Relaxed structures from a DFT study of H2S adsorbed on bare α-MoO3(010)

They can include metastable forms and reference structures, such as a clean host or a free molecule. Learned potentials proposed many of the starting structures, and made any amorphous part.

A slab (H2Mo18O54S), relaxed in r2SCAN+rVV10 with the first 27 atoms held:
75
Lattice="11.0355 0 0 0 11.7096 0 0 0 23" pbc="T T F"
O 2.753 3.767 5
O 6.432 3.767 5
O 10.111 3.767 5
O 2.753 7.671 5
O 6.432 7.671 5
O 10.111 7.671 5
O 2.753 11.574 5
O 6.432 11.574 5
O 10.111 11.574 5
Mo 2.754 3.602 6.657
Mo 6.432 3.602 6.657
Mo 10.111 3.602 6.657
Mo 2.754 7.505 6.657
Mo 6.432 7.505 6.657
Mo 10.111 7.505 6.657
Mo 2.754 11.409 6.657
Mo 6.432 11.409 6.657
Mo 10.111 11.409 6.657
O 2.754 1.868 6.876
O 6.432 1.868 6.876
O 10.111 1.868 6.876
O 2.754 5.771 6.876
O 6.432 5.771 6.876
O 10.111 5.771 6.876
O 2.754 9.674 6.876
O 6.432 9.674 6.876
O 10.111 9.674 6.876
O 0.913 -0.001 7.199
O 8.273 -0.001 7.198
O 0.912 3.896 7.197
O 4.594 3.9 7.19
O 8.274 3.896 7.198
O 0.915 7.805 7.191
O 4.593 7.803 7.193
O 8.271 7.803 7.191
O 4.592 11.707 7.189
O 2.757 3.898 9.017
O 6.431 3.897 9.024
O 2.755 7.799 9.027
O 6.431 7.798 9.028
O 10.111 7.799 9.022
O 2.754 11.704 9.021
O 6.428 11.704 9.016
O 10.111 11.708 9.046
O 10.112 3.893 9.066
O 4.592 2.027 9.337
O 0.91 5.933 9.311
O 4.593 5.93 9.342
O 8.275 5.928 9.322
O 0.914 9.829 9.334
O 4.593 9.833 9.339
O 8.271 9.827 9.326
O 0.922 2.028 9.382
O 8.265 2.027 9.383
Mo 0.917 0.289 9.571
Mo 4.592 0.292 9.56
Mo 8.265 0.286 9.569
Mo 0.924 4.203 9.571
Mo 4.594 4.195 9.562
Mo 8.268 4.197 9.577
Mo 0.914 8.095 9.558
Mo 4.593 8.098 9.564
Mo 8.272 8.095 9.558
O 0.951 0.087 11.226
O 4.591 0.129 11.218
O 8.218 0.074 11.22
O 4.588 4.027 11.22
O 0.996 4.093 11.232
O 8.215 4.078 11.239
O 0.91 7.926 11.216
O 4.593 7.936 11.223
O 8.276 7.932 11.216
S 10.089 2.108 12.916
H 0.362 1.991 13.188
H 10.098 3.422 13.186

A slab (H2Mo18O54S), relaxed in r2SCAN+rVV10 with the first 27 atoms held:
75
Lattice="11.0355 0 0 0 11.7096 0 0 0 23" pbc="T T F"
O 2.753 3.767 5
O 6.432 3.767 5
O 10.111 3.767 5
O 2.753 7.671 5
O 6.432 7.671 5
O 10.111 7.671 5
O 2.753 11.574 5
O 6.432 11.574 5
O 10.111 11.574 5
Mo 2.754 3.602 6.657
Mo 6.432 3.602 6.657
Mo 10.111 3.602 6.657
Mo 2.754 7.505 6.657
Mo 6.432 7.505 6.657
Mo 10.111 7.505 6.657
Mo 2.754 11.409 6.657
Mo 6.432 11.409 6.657
Mo 10.111 11.409 6.657
O 2.754 1.868 6.876
O 6.432 1.868 6.876
O 10.111 1.868 6.876
O 2.754 5.771 6.876
O 6.432 5.771 6.876
O 10.111 5.771 6.876
O 2.754 9.674 6.876
O 6.432 9.674 6.876
O 10.111 9.674 6.876
O 0.916 -0.001 7.198
O 4.591 -0.001 7.199
O 0.917 3.896 7.199
O 4.591 3.896 7.196
O 8.272 3.9 7.19
O 0.914 7.803 7.191
O 4.593 7.805 7.191
O 8.271 7.803 7.193
O 8.271 11.707 7.189
O 6.436 3.898 9.017
O 10.11 3.897 9.023
O 2.754 7.8 9.023
O 6.433 7.799 9.027
O 10.11 7.798 9.028
O 2.754 11.708 9.047
O 6.432 11.704 9.021
O 10.107 11.704 9.016
O 2.755 3.893 9.066
O 8.271 2.027 9.336
O 0.918 5.928 9.322
O 4.589 5.933 9.311
O 8.272 5.931 9.342
O 0.914 9.827 9.327
O 4.593 9.829 9.335
O 8.271 9.833 9.339
O 0.908 2.027 9.384
O 4.6 2.028 9.382
Mo 0.907 0.286 9.57
Mo 4.595 0.29 9.572
Mo 8.27 0.292 9.559
Mo 0.911 4.198 9.576
Mo 4.603 4.203 9.571
Mo 8.273 4.195 9.561
Mo 0.915 8.095 9.558
Mo 4.593 8.095 9.558
Mo 8.271 8.098 9.564
O 0.86 0.074 11.22
O 4.629 0.089 11.227
O 8.27 0.129 11.218
O 8.268 4.027 11.219
O 0.857 4.079 11.238
O 4.675 4.093 11.233
O 0.919 7.932 11.216
O 4.589 7.925 11.216
O 8.271 7.936 11.222
S 2.72 2.11 12.915
H 4.027 1.987 13.191
H 2.733 3.423 13.189

A slab (H2Mo18O54S), relaxed in r2SCAN+rVV10 with the first 27 atoms held:
75
Lattice="11.0355 0 0 0 11.7096 0 0 0 23" pbc="T T F"
O 2.753 3.767 5
O 6.432 3.767 5
O 10.111 3.767 5
O 2.753 7.671 5
O 6.432 7.671 5
O 10.111 7.671 5
O 2.753 11.574 5
O 6.432 11.574 5
O 10.111 11.574 5
Mo 2.754 3.602 6.657
Mo 6.432 3.602 6.657
Mo 10.111 3.602 6.657
Mo 2.754 7.505 6.657
Mo 6.432 7.505 6.657
Mo 10.111 7.505 6.657
Mo 2.754 11.409 6.657
Mo 6.432 11.409 6.657
Mo 10.111 11.409 6.657
O 2.754 1.868 6.876
O 6.432 1.868 6.876
O 10.111 1.868 6.876
O 2.754 5.771 6.876
O 6.432 5.771 6.876
O 10.111 5.771 6.876
O 2.754 9.674 6.876
O 6.432 9.674 6.876
O 10.111 9.674 6.876
O 0.917 0 7.199
O 4.591 -0.001 7.199
O 0.917 3.895 7.199
O 4.591 3.896 7.195
O 8.272 3.9 7.191
O 0.914 7.803 7.191
O 4.593 7.805 7.191
O 8.271 7.803 7.193
O 8.271 11.707 7.188
O 6.436 3.898 9.019
O 10.111 3.898 9.024
O 2.754 7.799 9.024
O 6.433 7.799 9.028
O 10.109 7.798 9.027
O 2.754 11.708 9.049
O 6.434 11.704 9.02
O 10.106 11.704 9.012
O 2.754 3.893 9.064
O 8.272 2.027 9.336
O 0.918 5.931 9.322
O 4.59 5.932 9.319
O 8.272 5.93 9.343
O 0.914 9.827 9.323
O 4.593 9.829 9.334
O 8.271 9.833 9.339
O 0.906 2.025 9.389
O 4.6 2.027 9.376
Mo 0.907 0.285 9.568
Mo 4.597 0.289 9.571
Mo 8.271 0.292 9.558
Mo 0.911 4.2 9.576
Mo 4.601 4.201 9.574
Mo 8.273 4.195 9.561
Mo 0.915 8.095 9.558
Mo 4.593 8.095 9.56
Mo 8.272 8.098 9.564
O 0.854 0.067 11.22
O 4.637 0.092 11.226
O 8.277 0.129 11.217
O 8.273 4.026 11.219
O 0.861 4.081 11.238
O 4.663 4.083 11.232
O 0.917 7.937 11.217
O 4.59 7.932 11.218
O 8.272 7.937 11.223
S 2.713 2.137 12.929
H 1.393 2.052 13.151
H 2.902 0.849 13.255
